Relaxed point defects in K6O9Gd4 (P2/m)

Each is one defect in a periodic cell, named by the atoms that it adds and removes. Nearby atoms may have rearranged, and its site needn't be the most stable one. Unless it was free, the lattice is the bulk crystal's, which may come from another functional.

One interstitial O atom (Gd8K12O19), relaxed in r2SCAN with the lattice free:
39
Lattice="4.0281 -0.0001 15.9997 2.0525 3.5432 -16.0115 -4.105 -0.0002 32.0231" pbc="T T T"
Gd 1.019 1.769 -3.081
Gd 4.044 3.539 -3.104
O 1.026 1.769 1.924
O 4.055 3.525 1.925
Gd 2.036 3.531 3.093
O 0.004 0.014 4.27
O 3.025 1.769 4.296
O 0.004 3.524 4.27
K 0.81 1.769 6.211
K 4.175 3.527 6.309
K -0.142 0.099 9.736
K -0.142 3.438 9.736
K 3.183 1.769 9.918
O 1.025 1.769 11.718
O 4.001 3.52 11.714
Gd -1.048 1.769 12.879
Gd 1.992 3.542 12.908
O -0.046 0.018 14.075
O 3.012 1.769 14.097
O -0.046 3.52 14.075
K 0.977 1.769 15.994
O -1.047 1.769 17.963
Gd 3.011 1.769 19.091
O 1.006 1.769 20.247
K -1.003 1.769 21.983
O -2.681 1.769 23.971
O 2.879 1.769 23.962
O -1.233 1.769 24.383
K 0.884 1.769 25.747
O -1.07 1.769 27.836
O 0.986 1.769 30.08
K 1.976 0.006 32.004
K -1.061 1.769 32.011
K 1.976 3.532 32.004
O -0.05 0.013 33.949
Gd -2.069 0.007 35.116
Gd 0.956 1.769 35.12
K 0.07 0.01 38.332
O -0.104 0.017 43.737
